Relaxed point defects in Tl8YNaTe6 (I4/m)

Each is one defect in a periodic cell, named by the atoms that it adds and removes. Nearby atoms may have rearranged, and its site needn't be the most stable one. Unless it was free, the lattice is the bulk crystal's, which may come from another functional.

Te in place of one Na atom (Na3Te25Tl32Y4, charge -1), relaxed in r2SCAN+rVV10:
64
Lattice="-8.8375 -8.8375 0 8.8375 -8.8375 0 0 0 12.9923" pbc="T T T"
Te 1.449 -14.786 0.026
Te -5.95 -10.259 0.025
Na -4.387 -13.198 0.055
Na -4.372 -4.4 0.061
Tl 1.312 -12.042 2.04
Tl -1.392 -14.346 2.057
Tl -3.238 -10.186 2.087
Tl 5.706 -10.213 2.128
Tl -5.532 -7.461 2.09
Tl 3.292 -7.495 2.08
Tl -1.348 -5.597 2.099
Tl 1.37 -3.238 2.084
Te -8.751 -8.793 3
Te -0.049 -8.782 3.058
Te -4.377 -13.192 3.374
Te -4.402 -4.444 3.404
Tl 3.004 -10.143 4.221
Tl 1.143 -14.627 4.38
Tl -1.196 -11.799 4.393
Tl -5.86 -10.012 4.385
Tl -2.993 -7.717 4.42
Tl 5.959 -7.585 4.364
Tl 1.313 -5.759 4.401
Tl -1.113 -3.036 4.415
Te 7.495 -9.482 6.385
Na 0.071 -8.806 6.443
Te -1.52 -14.396 6.461
Y -4.362 -13.237 6.501
Te -2.999 -10.347 6.51
Te -5.927 -7.392 6.458
Te 3.089 -7.265 6.507
Te -1.52 -5.802 6.528
Y -4.431 -4.74 6.523
Te 1.686 -3.163 6.463
Te 1.692 -11.873 6.556
Te 4.956 -10.621 6.669
Tl 1.066 -14.778 8.533
Tl 5.937 -7.588 8.505
Tl -0.969 -2.904 8.52
Tl -1.105 -11.802 8.604
Tl -5.989 -9.919 8.557
Tl -3.104 -7.716 8.569
Tl 1.24 -5.827 8.596
Tl 2.773 -9.893 8.926
Te -4.369 -13.244 9.637
Te -4.449 -4.532 9.685
Te -0.146 -8.706 9.855
Te 0.039 -17.617 9.975
Tl 5.664 -10.203 10.819
Tl -1.423 -5.502 10.778
Tl -1.381 -14.366 10.898
Tl 1.495 -12.3 10.892
Tl -3.306 -10.181 10.892
Tl -5.575 -7.406 10.893
Tl 3.405 -7.304 10.883
Tl 1.472 -3.313 10.921
Y 0.025 -8.805 12.944
Te -2.809 -7.4 12.949
Te -1.393 -11.641 12.968
Te 2.838 -10.207 12.955
Y -8.784 -8.823 12.983
Te 6.01 -7.43 12.975
Te 1.459 -5.977 12.974
Te -1.373 -2.824 12.981

Te in place of one Na atom (Na3Te25Tl32Y4, charge -3), loosely relaxed in r2SCAN+rVV10:
64
Lattice="-8.8375 -8.8375 0 8.8375 -8.8375 0 0 0 12.9923" pbc="T T T"
Y -0.03 -8.858 0.044
Te -2.814 -7.371 0.006
Na 4.427 -4.448 -0.001
Te 2.778 -10.304 0.06
Te 1.423 -6.009 0.055
Tl -1.401 -14.371 2.071
Tl 5.619 -10.254 2.123
Tl -5.569 -7.466 2.08
Tl 3.397 -7.462 2.15
Tl 1.432 -3.217 2.128
Tl 1.415 -12.238 2.239
Tl -3.374 -10.285 2.215
Tl -1.463 -5.362 2.177
Te 0.001 -17.643 2.738
Te 0.019 -8.935 3.122
Te -4.392 -13.265 3.347
Te 4.45 -13.213 3.339
Tl 1.174 -5.855 4.31
Tl -1.148 -11.875 4.441
Tl 3.059 -10.011 4.421
Tl -2.954 -7.686 4.375
Tl -6.164 -9.789 4.623
Tl 6.213 -7.841 4.619
Tl -0.964 -2.582 4.606
Tl 0.99 -15.032 4.662
Te -8.604 -8.825 6.327
Te 3.004 -7.323 6.434
Y -4.428 -13.176 6.46
Te 1.536 -11.916 6.477
Te -2.994 -10.349 6.506
Na 0.007 -8.867 6.479
Te -5.35 -7.131 6.532
Te -1.468 -5.798 6.461
Y -4.343 -4.363 6.467
Te 1.614 -3.425 6.498
Te -1.703 -14.38 6.647
Te 5.563 -10.408 6.612
Tl 1.028 -15.014 8.408
Tl -6.356 -9.77 8.418
Tl 5.683 -7.624 8.546
Tl -1.051 -2.863 8.488
Tl -1.175 -11.842 8.624
Tl 2.926 -10.001 8.562
Tl -2.939 -7.641 8.574
Tl 1.19 -5.917 8.568
Te -4.385 -4.413 9.635
Te 4.403 -4.444 9.634
Te 0.009 -8.829 9.949
Te 8.503 -8.79 9.938
Tl 1.463 -12.228 10.812
Tl -3.372 -10.235 10.797
Tl -5.476 -7.336 10.781
Tl 1.512 -3.399 10.84
Tl -1.398 -14.372 10.89
Tl 5.483 -10.203 10.898
Tl 3.217 -7.493 10.931
Tl -1.342 -5.54 10.855
Y -8.783 -8.864 12.833
Te 1.454 -14.822 12.921
Te -5.968 -10.257 12.938
Na 4.427 -13.231 12.987
Te -1.491 -11.641 12.985
Te 5.957 -7.407 12.976
Te -1.44 -2.864 12.958

Te in place of one Na atom (Na3Te25Tl32Y4, charge +2, atomic moments summing to 0.6 μB), loosely relaxed in r2SCAN+rVV10:
64
Lattice="-8.8375 -8.8375 0 8.8375 -8.8375 0 0 0 12.9923" pbc="T T T"
Te 1.365 -14.88 0.018
Te 2.847 -10.224 0.006
Te 6.05 -7.459 0.009
Te 1.367 -5.98 0.014
Te -1.37 -2.785 0.032
Te -6.071 -10.187 0.057
Na -4.379 -4.396 0.053
Na 4.389 -4.416 0.056
Tl 3.218 -7.535 2.014
Tl -1.414 -14.333 2.088
Tl 1.303 -12.037 2.058
Tl -3.238 -10.214 2.08
Tl -5.577 -7.487 2.1
Tl -1.37 -5.709 2.062
Tl 1.305 -3.254 2.113
Tl 5.624 -10.208 2.16
Te -0.012 -8.868 3.079
Te 8.819 -8.854 3.322
Te -4.428 -13.206 3.401
Te 4.434 -13.211 3.456
Tl 2.983 -10.019 4.335
Tl 1.211 -14.47 4.42
Tl -1.225 -11.807 4.416
Tl -5.741 -10.153 4.426
Tl -3.025 -7.721 4.413
Tl 5.683 -7.442 4.382
Tl 1.271 -5.827 4.382
Tl -1.289 -3.318 4.38
Te 8.599 -8.962 6.113
Te 5.995 -10.209 6.436
Te -1.591 -14.437 6.524
Y -4.421 -13.248 6.538
Te 1.669 -11.84 6.527
Te -3.053 -10.368 6.524
Na -0.007 -8.839 6.475
Te -5.859 -7.31 6.478
Te 3.047 -7.321 6.512
Te -1.591 -5.84 6.523
Y -4.475 -4.599 6.533
Te 1.599 -3.249 6.476
Tl -5.904 -10.021 8.538
Tl 1.09 -14.681 8.553
Tl -1.168 -11.829 8.606
Tl -3.036 -7.719 8.636
Tl 5.795 -7.531 8.611
Tl 1.173 -5.87 8.594
Tl -1.146 -3.097 8.597
Tl 2.941 -9.896 8.684
Te -4.379 -4.393 9.594
Te 4.411 -4.437 9.649
Te 8.811 -8.824 9.712
Te -0.008 -8.818 9.861
Tl -5.596 -7.378 10.834
Tl -1.406 -14.331 10.907
Tl 1.46 -12.187 10.892
Tl -3.322 -10.213 10.916
Tl 5.571 -10.175 10.895
Tl 3.259 -7.387 10.927
Tl -1.39 -5.592 10.882
Tl 1.449 -3.344 10.918
Y 8.824 -8.838 12.663
Te -2.88 -7.458 12.947
Te -1.42 -11.68 12.982
Y -0.008 -8.85 12.956

Te in place of one Na atom (Na3Te25Tl32Y4, charge -2, atomic moments summing to 0.7 μB), relaxed in r2SCAN+rVV10:
64
Lattice="-8.8375 -8.8375 0 8.8375 -8.8375 0 0 0 12.9923" pbc="T T T"
Te -1.471 -11.667 0.007
Te -2.825 -7.405 0.038
Te 2.807 -10.286 0.058
Y -0.022 -8.861 0.055
Te 1.42 -6.012 0.053
Tl -1.439 -14.38 2.095
Tl 5.627 -10.258 2.125
Tl -5.602 -7.462 2.105
Tl 3.372 -7.478 2.14
Tl 1.398 -3.225 2.113
Tl 1.399 -12.198 2.224
Tl -3.374 -10.274 2.153
Tl -1.456 -5.379 2.164
Te -8.779 -8.835 2.759
Te 0.027 -8.918 3.137
Te 4.44 -13.218 3.338
Te -4.421 -13.247 3.353
Tl 1.184 -5.841 4.342
Tl -1.205 -11.845 4.421
Tl 3.087 -10.005 4.431
Tl -2.943 -7.698 4.37
Tl 1.02 -14.881 4.63
Tl -5.991 -9.902 4.618
Tl 6.161 -7.808 4.623
Tl -1.041 -2.715 4.605
Te -8.737 -8.814 5.989
Y -4.432 -13.224 6.477
Y 4.456 -13.213 6.461
Te 1.521 -11.883 6.463
Te -3.025 -10.343 6.512
Na 0.011 -8.859 6.49
Te 3.021 -7.321 6.468
Te -1.495 -5.797 6.464
Te 1.604 -3.371 6.546
Te -5.455 -7.154 6.553
Te -1.664 -14.368 6.672
Te 5.575 -10.434 6.655
Tl -6.128 -9.837 8.439
Tl 1.139 -14.779 8.481
Tl -1.215 -11.81 8.64
Tl 2.932 -10.031 8.585
Tl -2.983 -7.61 8.58
Tl 5.742 -7.637 8.567
Tl 1.191 -5.914 8.577
Tl -1.122 -2.999 8.553
Te -4.411 -4.426 9.639
Te 4.398 -4.427 9.646
Te 8.71 -8.804 9.778
Te -0.001 -8.821 9.968
Tl -5.518 -7.362 10.827
Tl 1.486 -3.384 10.846
Tl -1.414 -14.362 10.851
Tl 1.428 -12.181 10.878
Tl -3.339 -10.195 10.852
Tl 5.498 -10.219 10.865
Tl 3.2 -7.497 10.915
Tl -1.32 -5.614 10.902
Y 0.006 -0.007 12.767
Te 1.418 -14.833 12.944
Te -5.999 -10.247 12.941
Te 6 -7.435 12.947
Te -1.429 -2.843 12.944
Na 4.429 -13.236 12.976
Na 4.418 -4.449 12.982

Te in place of one Y atom (Na4Te25Tl32Y3, charge -1), relaxed in r2SCAN+rVV10:
64
Lattice="-8.8375 -8.8375 0 8.8375 -8.8375 0 0 0 12.9923" pbc="T T T"
Te -2.844 -7.462 0.005
Na -4.427 -4.43 0.005
Na 4.415 -4.422 0.003
Te -1.315 -2.83 0.038
Tl -1.436 -14.548 1.997
Tl 5.6 -10.085 1.988
Tl -5.709 -7.67 1.975
Tl 1.41 -3.04 2.007
Tl 1.309 -11.994 2.061
Tl -3.155 -10.34 2.116
Tl -1.353 -5.591 2.059
Tl 3.107 -7.376 2.153
Te 0.007 -8.86 3.118
Te 8.826 -8.825 3.069
Te -4.401 -13.247 3.434
Te 4.435 -13.236 3.378
Tl 1.224 -14.536 4.347
Tl -3.032 -7.686 4.326
Tl -1.253 -3.033 4.305
Tl -1.188 -11.913 4.369
Tl -5.701 -10.055 4.416
Tl 3.095 -10.037 4.377
Tl 5.783 -7.695 4.401
Tl 1.213 -5.638 4.404
Te -1.566 -14.676 6.503
Y 4.418 -13.255 6.496
Te 1.59 -11.856 6.498
Te -2.994 -10.418 6.484
Te 5.848 -10.411 6.507
Na -8.829 -8.834 6.49
Na -0.003 -8.832 6.491
Te -5.847 -7.261 6.478
Te 2.993 -7.255 6.5
Te -1.592 -5.816 6.485
Y 4.418 -4.418 6.495
Te 1.565 -2.997 6.481
Tl -1.208 -12.028 8.579
Tl -5.788 -9.977 8.584
Tl -3.093 -7.641 8.604
Tl 5.709 -7.627 8.57
Tl 1.181 -5.765 8.614
Tl -1.218 -3.136 8.633
Tl 1.247 -14.643 8.68
Tl 3.02 -9.973 8.655
Te -4.437 -4.438 9.613
Te 4.404 -4.43 9.556
Te -0.011 -8.814 9.859
Te 0.007 -0.012 9.916
Tl -3.111 -10.3 10.829
Tl 1.357 -12.084 10.921
Tl 3.158 -7.331 10.865
Tl -1.319 -5.672 10.921
Tl -1.42 -14.626 10.973
Tl 5.693 -10.023 11.003
Tl -5.595 -7.58 10.991
Tl 1.438 -3.133 10.984
Te 1.311 -14.844 12.943
Te -1.291 -11.71 12.989
Te -5.501 -10.428 12.984
Te 2.841 -10.212 12.978
Y -0.001 -8.836 12.985
Te 5.5 -7.248 12.989
Te 1.289 -5.962 12.983
Te -0.001 -0.001 12.981

Te in place of one Y atom (Na4Te25Tl32Y3, charge -3), relaxed in r2SCAN+rVV10:
64
Lattice="-8.8375 -8.8375 0 8.8375 -8.8375 0 0 0 12.9923" pbc="T T T"
Te -1.3 -11.695 0.014
Te 2.84 -10.129 0.001
Y 0.002 -8.831 0.009
Te -2.848 -7.531 0.042
Te 1.309 -5.973 0.006
Te 1.578 -14.455 0.101
Na -4.377 -13.262 0.073
Te -5.605 -10.44 0.143
Te 5.647 -7.277 0.123
Na -4.422 -4.441 0.07
Te -1.595 -3.219 0.169
Tl -1.129 -14.685 2.018
Tl 5.79 -10.022 2.037
Tl -5.915 -7.714 2.046
Tl 1.149 -2.997 2.021
Tl 1.405 -11.93 2.122
Tl -3.112 -10.257 2.129
Tl 3.101 -7.44 2.127
Tl -1.464 -5.683 2.189
Te 8.797 -8.867 2.93
Te -0.003 -8.873 3.153
Te -4.41 -13.253 3.478
Te 4.417 -13.246 3.488
Tl 1.328 -14.444 4.415
Tl -1.201 -11.935 4.362
Tl -5.666 -10.193 4.357
Tl 3.131 -10.031 4.393
Tl -3.121 -7.654 4.385
Tl 5.704 -7.531 4.374
Tl 1.25 -5.652 4.372
Tl -1.315 -3.088 4.376
Na -8.774 -8.812 5.927
Te -1.586 -14.618 6.501
Te 1.586 -11.833 6.537
Te -2.997 -10.43 6.529
Te 5.793 -10.395 6.492
Na -0.038 -8.835 6.536
Te -5.796 -7.272 6.474
Te 2.965 -7.252 6.535
Te -1.604 -5.843 6.543
Te 1.56 -3.046 6.472
Y 4.424 -13.235 6.556
Y 4.415 -4.419 6.553
Tl 1.303 -14.614 8.625
Tl -5.771 -10.048 8.582
Tl 5.734 -7.58 8.607
Tl -1.264 -3.129 8.588
Tl -1.254 -12.045 8.688
Tl 3.059 -9.947 8.7
Tl -3.188 -7.577 8.705
Tl 1.2 -5.735 8.725
Te 8.812 -8.836 8.942
Te -4.437 -4.444 9.634
Te 4.411 -4.414 9.63
Te -0.007 -8.8 9.867
Tl 1.431 -12.053 10.916
Tl -3.166 -10.219 10.933
Tl 3.25 -7.364 10.953
Tl -1.416 -5.644 10.957
Tl -1.164 -14.734 11.135
Tl 5.867 -10.052 11.135
Tl 1.239 -3.044 11.138
Tl -5.819 -7.652 11.17
Te 0.04 -0.056 11.683

Te in place of one Y atom (Na4Te25Tl32Y3, charge -5), relaxed in r2SCAN+rVV10:
64
Lattice="-8.8375 -8.8375 0 8.8375 -8.8375 0 0 0 12.9923" pbc="T T T"
Te -1.322 -11.754 0.012
Te -2.869 -7.583 0.028
Te 5.31 -7.045 0.014
Te 1.215 -6.021 0.008
Na -4.501 -13.122 0.109
Na 4.394 -12.953 0.116
Te 8.58 -8.718 0.243
Tl -6.265 -7.84 1.841
Tl 0.966 -2.573 1.846
Tl -1.038 -15.006 1.867
Tl 6.162 -9.762 1.865
Tl 1.312 -11.969 2.035
Tl -3.257 -10.239 2.033
Tl 3.007 -7.533 2.125
Tl -1.402 -5.706 2.129
Te -0.075 -8.961 3.095
Te -4.406 -4.432 3.424
Te 4.396 -4.404 3.442
Te 8.803 -8.83 3.914
Tl -1.315 -12.088 4.196
Tl 3.293 -10.227 4.23
Tl -3.134 -7.692 4.306
Tl 1.329 -5.533 4.301
Tl -5.822 -10.045 4.428
Tl 5.654 -7.545 4.414
Tl -1.308 -3.058 4.384
Tl 1.262 -14.525 4.452
Te -2.903 -10.453 6.446
Na 0.082 -8.929 6.392
Te -1.612 -14.612 6.52
Te 1.64 -11.818 6.494
Te 5.746 -10.426 6.521
Te -5.729 -7.276 6.483
Te 2.97 -7.234 6.519
Te -1.562 -5.882 6.465
Y -4.413 -4.454 6.498
Y 4.375 -4.385 6.514
Te 1.565 -3.084 6.513
Na 8.577 -8.906 6.746
Tl 1.214 -14.669 8.545
Tl -5.699 -10.016 8.557
Tl -3.013 -7.708 8.596
Tl -1.338 -3.195 8.607
Tl -1.285 -12.102 8.662
Tl 3.199 -10.06 8.703
Tl 5.642 -7.45 8.68
Tl 1.118 -5.79 8.655
Te -8.57 -8.891 9.564
Te -4.417 -4.417 9.562
Te 4.413 -4.43 9.578
Te 0.005 -8.84 9.802
Tl 1.401 -12.03 10.799
Tl -3.097 -10.288 10.859
Tl -5.608 -7.499 10.924
Tl 3.071 -7.396 10.892
Tl -1.474 -5.76 10.911
Tl 1.156 -3.04 10.973
Tl -0.976 -15.077 11.2
Tl 6.299 -9.733 11.162
Te -5.645 -10.369 12.812
Te 1.785 -14.383 12.853
Te 2.801 -10.121 12.931
Y -0.041 -8.88 12.958
Te -1.576 -3.358 12.97

Te in place of one Y atom (Na4Te25Tl32Y3, charge -2, atomic moments summing to 0.6 μB), loosely relaxed in r2SCAN+rVV10:
64
Lattice="-8.8375 -8.8375 0 8.8375 -8.8375 0 0 0 12.9923" pbc="T T T"
Te 2.837 -10.133 0.005
Te -2.86 -7.508 0.029
Na 4.388 -13.261 0.097
Te -5.535 -10.452 0.13
Te 5.588 -7.262 0.104
Te -1.543 -3.136 0.097
Na -4.368 -13.266 0.17
Tl -1.161 -14.707 1.989
Tl 5.77 -10.024 2.028
Tl -5.912 -7.714 2.008
Tl 1.201 -2.974 2.001
Tl 1.338 -11.955 2.058
Tl -3.099 -10.276 2.143
Tl 3.082 -7.434 2.142
Tl -1.413 -5.66 2.125
Te 8.798 -8.862 2.981
Te -0.002 -8.88 3.097
Te -4.405 -13.254 3.506
Te 4.422 -13.246 3.469
Tl 1.312 -14.453 4.406
Tl -1.226 -11.981 4.36
Tl -5.659 -10.162 4.378
Tl 3.149 -10.065 4.37
Tl -3.125 -7.63 4.358
Tl 5.721 -7.559 4.393
Tl 1.264 -5.608 4.377
Tl -1.285 -3.071 4.359
Na -8.778 -8.812 6.076
Na -0.034 -8.836 6.449
Te -1.578 -14.649 6.533
Te 1.6 -11.841 6.525
Te -2.994 -10.435 6.506
Te 5.833 -10.395 6.51
Te -5.83 -7.263 6.502
Te 2.959 -7.248 6.52
Te -1.594 -5.826 6.522
Te 1.558 -3.012 6.49
Y 4.432 -13.235 6.555
Y 4.417 -4.424 6.565
Tl -1.219 -12.023 8.636
Tl -5.765 -10.006 8.571
Tl 5.715 -7.622 8.592
Tl -1.232 -3.134 8.62
Tl 1.318 -14.571 8.692
Tl 3.023 -9.918 8.664
Tl -3.121 -7.626 8.65
Tl 1.156 -5.773 8.68
Te -0.013 -17.638 9.362
Te -4.43 -4.446 9.629
Te 4.407 -4.413 9.627
Te -0.011 -8.803 9.836
Tl 1.423 -12.025 10.91
Tl -3.156 -10.267 10.895
Tl 3.225 -7.325 10.92
Tl -1.415 -5.653 10.936
Tl -1.333 -14.643 11.065
Tl 5.702 -10.055 11.099
Tl -5.652 -7.635 11.109
Tl 1.403 -3.131 11.081
Te -0.019 -0.131 12.063
Te 1.5 -14.568 12.961
Te -1.293 -11.698 12.984
Y -0.009 -8.825 12.963
Te 1.299 -5.964 12.984

Te in place of one Y atom (Na4Te25Tl32Y3, charge -4, atomic moments summing to 0.6 μB), loosely relaxed in r2SCAN+rVV10:
64
Lattice="-8.8375 -8.8375 0 8.8375 -8.8375 0 0 0 12.9923" pbc="T T T"
Te -1.311 -11.732 0.022
Na 4.408 -13.153 0.063
Na 4.346 -4.378 0.062
Te 8.733 -8.779 0.747
Tl -1.095 -14.851 1.843
Tl 6.006 -9.901 1.83
Tl -6.147 -7.784 1.826
Tl 1.034 -2.71 1.837
Tl -3.265 -10.257 2.027
Tl 1.368 -11.951 2.052
Tl 3.052 -7.523 2.087
Tl -1.409 -5.692 2.095
Te -0.04 -8.91 3.081
Te -4.389 -4.41 3.418
Te 4.414 -4.415 3.427
Te 8.789 -8.841 3.92
Tl -1.284 -12.023 4.225
Tl 3.265 -10.177 4.285
Tl -3.128 -7.699 4.302
Tl 1.303 -5.548 4.304
Tl 1.287 -14.533 4.413
Tl -5.803 -10.067 4.405
Tl 5.723 -7.592 4.401
Tl -1.284 -3.069 4.383
Na 0.044 -8.897 6.387
Te -1.579 -14.622 6.514
Te 1.619 -11.834 6.471
Te -2.953 -10.441 6.454
Te 5.776 -10.413 6.517
Te -5.78 -7.279 6.51
Te 2.966 -7.245 6.49
Te -1.579 -5.883 6.474
Y -4.411 -4.445 6.49
Y 4.399 -4.417 6.497
Te 1.582 -3.063 6.522
Na 8.801 -8.84 6.873
Tl 1.237 -14.637 8.606
Tl -1.246 -12.038 8.616
Tl -5.759 -10.054 8.647
Tl 3.128 -9.994 8.632
Tl -3.058 -7.724 8.608
Tl 5.72 -7.514 8.647
Tl 1.109 -5.803 8.646
Tl -1.29 -3.172 8.583
Te 4.42 -13.247 9.55
Te 4.421 -4.432 9.554
Te 0.001 -8.832 9.785
Te -8.764 -8.833 9.852
Tl 1.474 -12.006 10.782
Tl 3.106 -7.365 10.849
Tl -3.102 -10.31 10.853
Tl -1.495 -5.725 10.869
Tl 5.978 -9.913 11.047
Tl -5.69 -7.54 10.958
Tl 1.15 -3.069 10.991
Tl -1.148 -14.729 11.077
Te 1.668 -14.378 12.833
Te -5.615 -10.415 12.815
Te 2.83 -10.124 12.932
Y -0.026 -8.856 12.934
Te 5.456 -7.158 12.891
Te -1.605 -3.318 12.92
Te -2.866 -7.572 12.983
Te 1.254 -5.993 12.982

Te in place of one Tl atom (Na4Te25Tl31Y4, charge +1), loosely relaxed in r2SCAN+rVV10:
64
Lattice="-8.8375 -8.8375 0 8.8375 -8.8375 0 0 0 12.9923" pbc="T T T"
Te -2.885 -7.482 0.01
Te 5.954 -7.505 0.016
Te 1.359 -6.044 0.001
Te -1.428 -2.878 0.015
Y -0.091 -8.872 0.084
Te 2.793 -10.356 0.275
Tl -1.321 -14.308 2.01
Tl -5.676 -7.528 2.049
Tl -3.319 -10.351 2.094
Tl 3.267 -7.356 2.144
Tl -1.321 -5.607 2.058
Tl 1.397 -3.284 2.064
Tl 5.684 -10.163 2.155
Te 1.979 -12.103 2.366
Te -8.836 -8.836 3.122
Te -0.021 -8.734 3.173
Te 4.426 -13.246 3.28
Te -4.413 -13.23 3.352
Tl -0.997 -11.719 4.287
Tl -3.008 -7.814 4.307
Tl 1.006 -14.701 4.424
Tl -5.828 -10.01 4.385
Tl 5.857 -7.641 4.4
Tl -1.074 -2.918 4.386
Tl 2.965 -9.787 4.45
Tl 1.15 -5.714 4.451
Y -4.409 -13.192 6.449
Te -2.981 -10.378 6.446
Te -5.853 -7.241 6.443
Te -1.699 -5.759 6.38
Te -1.581 -14.606 6.516
Te 1.539 -11.825 6.487
Te 5.817 -10.413 6.484
Te 3.022 -7.176 6.53
Te 1.542 -2.997 6.494
Y 4.345 -13.202 6.565
Na -0.03 -8.77 6.609
Na -0.022 -0.021 6.585
Tl 5.736 -7.641 8.529
Tl 1.192 -14.669 8.605
Tl -1.22 -11.922 8.593
Tl -5.792 -9.983 8.557
Tl 3.022 -9.987 8.607
Tl -3.094 -7.583 8.552
Tl 1.216 -5.748 8.608
Tl -1.274 -3.185 8.559
Te 4.362 -13.285 9.596
Te 4.356 -4.443 9.563
Te -0.039 -0.051 9.871
Te 0.071 -8.849 9.986
Tl -1.354 -14.554 10.859
Tl 1.343 -12.133 10.944
Tl -3.158 -10.154 10.862
Tl 5.709 -10.15 10.874
Tl -5.638 -7.544 10.871
Tl 3.303 -7.382 10.885
Tl -1.313 -5.714 10.909
Tl 1.351 -3.247 10.887
Na -4.405 -4.526 12.835
Te 1.34 -14.951 12.867
Na -4.381 -13.239 12.933
Te -1.404 -11.712 12.98
Te -5.982 -10.266 12.982
Y -0.003 -0.049 12.972

Na in place of one Te atom (Na5Te23Tl32Y4, charge +1), loosely relaxed in r2SCAN+rVV10:
64
Lattice="-8.8375 -8.8375 0 8.8375 -8.8375 0 0 0 12.9923" pbc="T T T"
Te -1.399 -11.696 0.013
Te -6.014 -10.27 0.045
Y -0.352 -8.73 0.018
Te 5.885 -7.591 0.017
Y -0.039 -0.064 0.005
Tl 1.477 -11.876 1.733
Tl -1.375 -14.44 2.104
Tl -5.719 -7.548 2.104
Tl -1.456 -5.53 2.111
Tl 1.341 -3.33 2.076
Tl -3.258 -10.347 2.209
Tl 5.843 -10.294 2.328
Tl 3.204 -7.342 2.262
Te 0.031 -8.898 3.045
Te -0.026 -0.065 3.112
Te 4.396 -13.271 3.388
Te 4.379 -4.455 3.353
Tl 1.294 -14.46 4.333
Tl -1.004 -11.877 4.339
Tl 3.05 -10.114 4.376
Tl -5.806 -10.03 4.405
Tl -3.09 -7.689 4.383
Tl 5.848 -7.68 4.434
Tl 1.118 -5.808 4.469
Tl -1.077 -3.081 4.507
Te -2.985 -10.449 6.427
Na 0.035 -17.602 6.5
Te -1.566 -14.623 6.474
Y -4.38 -13.267 6.479
Te 5.809 -10.421 6.468
Na 0.001 -8.877 6.496
Te -5.827 -7.265 6.51
Te 3.028 -7.284 6.51
Te -1.597 -5.856 6.513
Y -4.438 -4.445 6.499
Te 1.585 -3.045 6.505
Te 1.556 -11.88 6.557
Tl 5.831 -7.639 8.517
Tl -1.221 -3.151 8.526
Tl -5.801 -9.989 8.552
Tl 3.021 -10.011 8.649
Tl -3.077 -7.722 8.582
Tl 1.159 -5.792 8.558
Tl 1.214 -14.501 8.65
Tl -1.173 -11.814 8.727
Te -4.435 -4.46 9.6
Te 4.386 -4.393 9.609
Te 0.003 -0.039 9.907
Te 0.041 -8.867 9.979
Tl 5.786 -10.199 10.699
Tl 3.299 -7.237 10.689
Tl -5.71 -7.446 10.829
Tl -1.391 -5.634 10.849
Tl -1.358 -14.487 10.924
Tl 1.363 -3.254 10.881
Tl -3.33 -10.183 10.954
Tl 1.48 -11.947 11.153
Na 3.401 -9.716 12.935
Te 1.315 -14.873 12.982
Te -3.026 -7.379 12.982
Te 1.383 -6.128 12.957
Na -4.444 -4.512 12.972
Na 4.412 -4.455 12.991
Te -1.493 -2.898 12.961

Na in place of one Te atom (Na5Te23Tl32Y4, charge +3), relaxed in r2SCAN+rVV10:
64
Lattice="-8.8375 -8.8375 0 8.8375 -8.8375 0 0 0 12.9923" pbc="T T T"
Te 1.415 -5.971 0.002
Na 4.449 -4.478 0.004
Te 1.429 -14.855 0.059
Te -5.977 -10.212 0.125
Te 6.26 -7.57 0.207
Te -1.25 -2.619 0.238
Tl 3.159 -7.581 2.032
Tl -1.397 -14.192 2.142
Tl 1.301 -11.925 2.105
Tl 5.083 -10.485 2.091
Tl -3.156 -10.231 2.107
Tl -5.428 -7.448 2.086
Tl -1.337 -5.666 2.068
Tl 1.467 -3.4 2.165
Na 7.738 -9.197 2.676
Te 0.011 -8.823 3.071
Te -4.377 -13.26 3.415
Te -4.415 -4.473 3.419
Tl 1.345 -14.475 4.378
Tl -5.622 -10.122 4.417
Tl -1.34 -3.276 4.429
Tl -1.169 -11.807 4.468
Tl -2.973 -7.699 4.456
Tl 5.533 -7.449 4.453
Tl 1.222 -5.794 4.464
Tl 3.003 -9.968 4.558
Te -1.573 -14.621 6.486
Te 1.568 -11.929 6.507
Te -3.04 -10.389 6.516
Te 5.81 -10.406 6.455
Te -5.803 -7.277 6.481
Te -1.555 -5.773 6.51
Te 1.575 -3.015 6.461
Na -0.002 -17.669 6.579
Y -4.416 -13.216 6.561
Na 0.015 -8.847 6.586
Te 3.07 -7.262 6.555
Y -4.419 -4.436 6.558
Tl 1.144 -14.67 8.535
Tl -1.22 -11.927 8.642
Tl -5.822 -9.96 8.568
Tl -3.009 -7.673 8.635
Tl 5.773 -7.639 8.579
Tl 1.166 -5.692 8.578
Tl -1.232 -3.05 8.59
Tl 3.076 -10.085 8.656
Te 8.824 -8.825 9.6
Te -4.387 -4.427 9.651
Te 4.428 -4.448 9.658
Te 0.036 -8.75 9.872
Tl 3.164 -7.445 10.809
Tl -5.538 -7.341 10.838
Tl 1.427 -12.248 10.863
Tl -3.318 -10.219 10.91
Tl -1.299 -5.53 10.934
Tl -1.399 -14.436 10.952
Tl 5.675 -10.11 11.031
Tl 1.456 -3.276 10.961
Y -8.64 -8.794 12.464
Te 2.809 -10.255 12.892
Y -0.044 -8.824 12.939
Te -2.868 -7.423 12.934
Na -4.401 -4.455 12.923
Te -1.397 -11.694 12.974
